Relaxed surfaces of MoNi2P3 (P-6m2)

Miller indices refer to the conventional cell with roughly a = 3.4 Å, c = 8.0 Å. A slab's termination, or an adsorbate's site, needn't be the most stable one. Unless it was free, the lattice is the bulk crystal's, which may come from another functional.

A (10-13) slab (4 Mo, 8 Ni and 12 P atoms), relaxed in RPBE with the first 12 atoms held:
24
Lattice="3.4036 0 0 1.7018 11.9814 0 0 0 21.3426" pbc="T T F"
P 3.404 1.523 9.279
P 1.702 5.76 9.545
Mo 1.702 3.279 9.743
Ni 1.702 11.216 9.688
Ni 3.404 7.324 9.799
P 1.702 8.907 10.075
P 3.404 11.329 11.268
P 3.404 3.585 11.534
Mo 3.404 1.104 11.732
Ni 3.404 9.041 11.677
Ni 1.702 5.148 11.788
P 3.404 6.732 12.064
P 1.702 3.596 7.255
P 3.404 7.786 7.478
Ni 1.702 1.29 7.865
Mo 3.404 5.308 7.909
Ni 1.702 9.344 7.905
P 3.403 11.03 7.885
Ni 1.702 7.064 13.409
P 1.702 1.531 13.621
P 1.702 9.374 13.609
Mo 3.404 11.088 13.561
Ni 3.404 3.226 13.702
P 1.701 4.747 14.113

A (10-13) slab (4 Mo, 8 Ni and 12 P atoms), relaxed in RPBE with the first 12 atoms held:
24
Lattice="3.4036 0 0 1.7018 11.9814 0 0 0 21.3426" pbc="T T F"
P 1.702 3.596 6.005
P 3.404 7.786 6.228
Ni 1.702 1.29 6.615
P 3.403 11.03 6.635
Mo 3.404 5.308 6.659
Ni 1.702 9.344 6.655
P 3.404 1.523 8.029
P 1.702 5.76 8.295
Ni 1.702 11.216 8.438
Mo 1.702 3.279 8.493
Ni 3.404 7.324 8.549
P 1.702 8.907 8.825
P 3.404 11.304 9.947
P 3.404 3.549 10.262
Mo 3.404 1.121 10.504
Ni 1.702 5.083 10.527
Ni 3.403 8.94 10.468
P 3.404 6.676 10.802
Ni 1.702 7.038 12.136
P 1.702 9.362 12.319
Mo 3.404 11.082 12.254
P 1.702 1.524 12.374
Ni 3.403 3.231 12.451
P 1.701 4.746 12.861

A (10-13) slab (4 Mo, 8 Ni and 12 P atoms), relaxed in RPBE with the first 12 atoms held:
24
Lattice="3.4036 0 0 1.7018 11.9814 0 0 0 21.3426" pbc="T T F"
P 1.701 4.747 5.98
Ni 3.404 3.226 6.39
P 1.702 1.531 6.471
P 1.702 9.374 6.484
Mo 3.404 11.088 6.532
Ni 1.702 7.064 6.683
P 3.404 6.732 8.029
Ni 1.702 5.148 8.305
Mo 3.404 1.104 8.36
Ni 3.404 9.041 8.416
P 3.404 3.585 8.559
P 3.404 11.329 8.825
P 1.702 8.973 9.988
Mo 1.702 3.325 10.34
Ni 3.404 7.43 10.305
P 1.702 5.786 10.492
Ni 1.702 11.224 10.477
P 3.404 1.57 10.788
Mo 3.404 5.336 12.142
Ni 1.702 1.301 12.2
Ni 1.702 9.332 12.18
P 3.404 11.038 12.235
P 3.404 7.791 12.629
P 1.702 3.631 12.82

A (10-13) slab with C added as an adsorbate (1 C, 8 Mo, 16 Ni and 24 P atoms), relaxed in RPBE with the first 24 atoms held:
49
Lattice="6.8073 0 0 1.7018 11.9814 0 0 0 21.3426" pbc="T T F"
P 1.702 3.596 6.005
P 5.105 3.596 6.005
P 3.404 7.786 6.228
P 6.807 7.786 6.228
Ni 1.702 1.29 6.615
Ni 5.106 1.29 6.615
P 3.403 11.03 6.635
P 6.807 11.03 6.635
Mo 3.404 5.308 6.659
Mo 6.808 5.308 6.659
Ni 1.702 9.344 6.655
Ni 5.105 9.344 6.655
P 3.404 1.523 8.029
P 6.807 1.523 8.029
P 1.702 5.76 8.295
P 5.105 5.76 8.295
Ni 1.702 11.216 8.438
Ni 5.105 11.216 8.438
Mo 1.702 3.279 8.493
Mo 5.105 3.279 8.493
Ni 3.404 7.324 8.549
Ni 6.807 7.324 8.549
P 1.702 8.907 8.825
P 5.105 8.907 8.825
P 3.409 11.349 9.938
P 6.802 11.35 9.938
P 6.806 3.537 10.28
P 3.405 3.572 10.263
Ni 3.371 8.98 10.449
Ni 6.841 8.982 10.45
Mo 3.403 1.134 10.486
Mo 6.808 1.106 10.524
Ni 1.693 5.087 10.528
Ni 5.114 5.086 10.523
P 3.401 6.677 10.842
P 6.81 6.685 10.846
Ni 5.106 6.913 12.218
P 1.702 9.159 12.203
Ni 1.702 6.86 12.257
P 5.106 9.192 12.347
Mo 3.531 11.033 12.262
Mo 6.68 11.035 12.262
P 1.75 1.49 12.389
P 5.057 1.494 12.39
Ni 3.401 3.177 12.442
Ni 6.807 3.155 12.466
P 1.695 4.644 12.898
P 5.11 4.655 12.879
C 1.701 10.829 13.006

A (10-13) slab with C added as an adsorbate (1 C, 8 Mo, 16 Ni and 24 P atoms), relaxed in RPBE with the first 24 atoms held:
49
Lattice="6.8073 0 0 1.7018 11.9814 0 0 0 21.3426" pbc="T T F"
P 1.701 4.747 5.98
P 5.105 4.747 5.98
Ni 3.404 3.226 6.39
Ni 6.807 3.226 6.39
P 1.702 1.531 6.471
P 5.106 1.531 6.471
P 1.702 9.374 6.484
P 5.106 9.374 6.484
Mo 3.404 11.088 6.532
Mo 6.807 11.088 6.532
Ni 1.702 7.064 6.683
Ni 5.105 7.064 6.683
P 3.404 6.732 8.029
P 6.807 6.732 8.029
Ni 1.702 5.148 8.305
Ni 5.105 5.148 8.305
Mo 3.404 1.104 8.36
Mo 6.807 1.104 8.36
Ni 3.404 9.041 8.416
Ni 6.807 9.041 8.416
P 3.404 3.585 8.559
P 6.807 3.585 8.559
P 3.404 11.329 8.825
P 6.807 11.329 8.825
P 1.702 8.983 9.938
P 5.106 8.99 10.03
Mo 1.705 3.315 10.344
Mo 5.105 3.317 10.337
Ni 3.43 7.416 10.308
Ni 6.783 7.418 10.313
P 5.107 5.804 10.443
Ni 1.701 11.194 10.412
Ni 5.098 11.221 10.406
P 1.705 5.767 10.504
P 3.41 1.558 10.821
P 6.806 1.561 10.799
Ni 1.709 8.225 12.047
Ni 1.678 1.321 12.226
Ni 5.136 1.316 12.231
Mo 3.484 5.371 12.156
Mo 6.733 5.365 12.15
C 1.71 10.194 12.229
Ni 5.113 9.467 12.27
P 3.328 11.048 12.43
P 6.896 11.044 12.427
P 5.108 3.614 12.817
P 1.703 3.669 12.81
P 3.741 7.716 12.751
P 6.484 7.715 12.752

A (10-13) slab with O added as an adsorbate (8 Mo, 16 Ni, 1 O and 24 P atoms), relaxed in RPBE with the first 24 atoms held:
49
Lattice="6.8073 0 0 1.7018 11.9814 0 0 0 21.3426" pbc="T T F"
P 1.702 3.596 6.005
P 5.105 3.596 6.005
P 3.404 7.786 6.228
P 6.807 7.786 6.228
Ni 1.702 1.29 6.615
Ni 5.106 1.29 6.615
P 3.403 11.03 6.635
P 6.807 11.03 6.635
Mo 3.404 5.308 6.659
Mo 6.808 5.308 6.659
Ni 1.702 9.344 6.655
Ni 5.105 9.344 6.655
P 3.404 1.523 8.029
P 6.807 1.523 8.029
P 1.702 5.76 8.295
P 5.105 5.76 8.295
Ni 1.702 11.216 8.438
Ni 5.105 11.216 8.438
Mo 1.702 3.279 8.493
Mo 5.105 3.279 8.493
Ni 3.404 7.324 8.549
Ni 6.807 7.324 8.549
P 1.702 8.907 8.825
P 5.105 8.907 8.825
P 6.808 11.304 9.931
P 3.403 11.307 9.966
P 3.408 3.536 10.244
P 6.803 3.534 10.243
Mo 3.395 1.115 10.524
Mo 6.817 1.116 10.522
Ni 1.699 5.058 10.548
Ni 3.414 8.938 10.477
Ni 6.798 8.925 10.465
Ni 5.109 5.071 10.557
P 3.402 6.663 10.786
P 6.809 6.666 10.798
Ni 1.713 7.026 12.13
Ni 5.096 7.062 12.12
Mo 6.84 11.05 12.222
P 1.728 9.329 12.309
P 5.082 9.381 12.297
Mo 3.371 11.119 12.296
P 5.11 1.467 12.385
P 1.701 1.776 12.41
Ni 3.513 3.254 12.444
Ni 6.698 3.257 12.444
P 1.702 4.679 12.87
P 5.105 4.851 12.916
O 1.692 0.667 13.612

A (10-13) slab with O added as an adsorbate (8 Mo, 16 Ni, 1 O and 24 P atoms), relaxed in RPBE with the first 24 atoms held:
49
Lattice="6.8073 0 0 1.7018 11.9814 0 0 0 21.3426" pbc="T T F"
P 1.702 3.596 6.005
P 5.105 3.596 6.005
P 3.404 7.786 6.228
P 6.807 7.786 6.228
Ni 1.702 1.29 6.615
Ni 5.106 1.29 6.615
P 3.403 11.03 6.635
P 6.807 11.03 6.635
Mo 3.404 5.308 6.659
Mo 6.808 5.308 6.659
Ni 1.702 9.344 6.655
Ni 5.105 9.344 6.655
P 3.404 1.523 8.029
P 6.807 1.523 8.029
P 1.702 5.76 8.295
P 5.105 5.76 8.295
Ni 1.702 11.216 8.438
Ni 5.105 11.216 8.438
Mo 1.702 3.279 8.493
Mo 5.105 3.279 8.493
Ni 3.404 7.324 8.549
Ni 6.807 7.324 8.549
P 1.702 8.907 8.825
P 5.105 8.907 8.825
P 3.405 11.268 9.948
P 6.807 11.333 9.942
P 6.809 3.536 10.266
P 3.402 3.55 10.274
Ni 6.805 8.991 10.391
Mo 3.381 1.101 10.502
Mo 6.831 1.098 10.503
Ni 1.681 5.084 10.515
Ni 5.129 5.083 10.523
Ni 3.406 8.971 10.595
P 3.405 6.645 10.755
P 6.809 6.736 10.885
Ni 1.779 6.979 12.173
Ni 5.031 6.982 12.174
Mo 6.809 11.013 12.236
P 1.7 1.534 12.32
P 1.627 9.277 12.275
P 5.181 9.28 12.279
P 5.11 1.481 12.372
Ni 3.423 3.183 12.452
Ni 6.788 3.215 12.453
Mo 3.403 11.055 12.629
P 1.731 4.704 12.845
P 5.079 4.719 12.862
O 3.401 11.015 14.333

A (10-13) slab with O added as an adsorbate (8 Mo, 16 Ni, 1 O and 24 P atoms), relaxed in RPBE with the first 24 atoms held:
49
Lattice="6.8073 0 0 1.7018 11.9814 0 0 0 21.3426" pbc="T T F"
P 1.701 4.747 5.98
P 5.105 4.747 5.98
Ni 3.404 3.226 6.39
Ni 6.807 3.226 6.39
P 1.702 1.531 6.471
P 5.106 1.531 6.471
P 1.702 9.374 6.484
P 5.106 9.374 6.484
Mo 3.404 11.088 6.532
Mo 6.807 11.088 6.532
Ni 1.702 7.064 6.683
Ni 5.105 7.064 6.683
P 3.404 6.732 8.029
P 6.807 6.732 8.029
Ni 1.702 5.148 8.305
Ni 5.105 5.148 8.305
Mo 3.404 1.104 8.36
Mo 6.807 1.104 8.36
Ni 3.404 9.041 8.416
Ni 6.807 9.041 8.416
P 3.404 3.585 8.559
P 6.807 3.585 8.559
P 3.404 11.329 8.825
P 6.807 11.329 8.825
P 1.695 8.996 9.972
P 5.113 8.997 9.973
Mo 1.706 3.321 10.335
Mo 5.101 3.323 10.335
Ni 3.404 7.424 10.328
Ni 6.807 7.468 10.36
P 1.7 5.782 10.503
P 5.107 5.782 10.505
Ni 1.766 11.233 10.488
Ni 5.041 11.233 10.491
P 3.404 1.57 10.787
P 6.807 1.576 10.784
Ni 1.701 1.306 12.197
Ni 5.106 1.377 12.226
Mo 3.401 5.341 12.196
Mo 6.809 5.342 12.159
Ni 1.513 9.384 12.206
Ni 5.295 9.384 12.208
P 6.81 11.161 12.179
P 3.402 11.038 12.31
P 3.404 8.188 12.5
P 6.807 7.731 12.688
P 1.717 3.623 12.798
P 5.093 3.642 12.811
O 3.403 6.903 13.495

A (10-13) slab (8 Mo, 16 Ni and 24 P atoms), relaxed in RPBE with the first 24 atoms held:
48
Lattice="6.8073 0 0 1.7018 11.9814 0 0 0 21.3426" pbc="T T F"
P 1.702 3.596 6.005
P 5.105 3.596 6.005
P 3.404 7.786 6.228
P 6.807 7.786 6.228
Ni 1.702 1.29 6.615
Ni 5.106 1.29 6.615
P 3.403 11.03 6.635
P 6.807 11.03 6.635
Mo 3.404 5.308 6.659
Mo 6.808 5.308 6.659
Ni 1.702 9.344 6.655
Ni 5.105 9.344 6.655
P 3.404 1.523 8.029
P 6.807 1.523 8.029
P 1.702 5.76 8.295
P 5.105 5.76 8.295
Ni 1.702 11.216 8.438
Ni 5.105 11.216 8.438
Mo 1.702 3.279 8.493
Mo 5.105 3.279 8.493
Ni 3.404 7.324 8.549
Ni 6.807 7.324 8.549
P 1.702 8.907 8.825
P 5.105 8.907 8.825
P 3.404 11.304 9.948
P 6.807 11.306 9.948
P 3.404 3.547 10.26
P 6.807 3.547 10.26
Mo 3.404 1.122 10.505
Mo 6.808 1.122 10.504
Ni 1.701 5.081 10.53
Ni 5.107 5.081 10.53
Ni 3.404 8.94 10.467
Ni 6.806 8.944 10.464
P 3.404 6.674 10.798
P 6.807 6.679 10.803
Ni 1.705 7.037 12.134
Ni 5.102 7.039 12.134
P 1.702 9.361 12.322
P 5.105 9.364 12.321
Mo 3.402 11.08 12.256
Mo 6.81 11.079 12.255
P 1.702 1.523 12.379
P 5.106 1.522 12.377
Ni 3.404 3.233 12.448
Ni 6.807 3.234 12.448
P 1.703 4.747 12.862
P 5.104 4.748 12.862
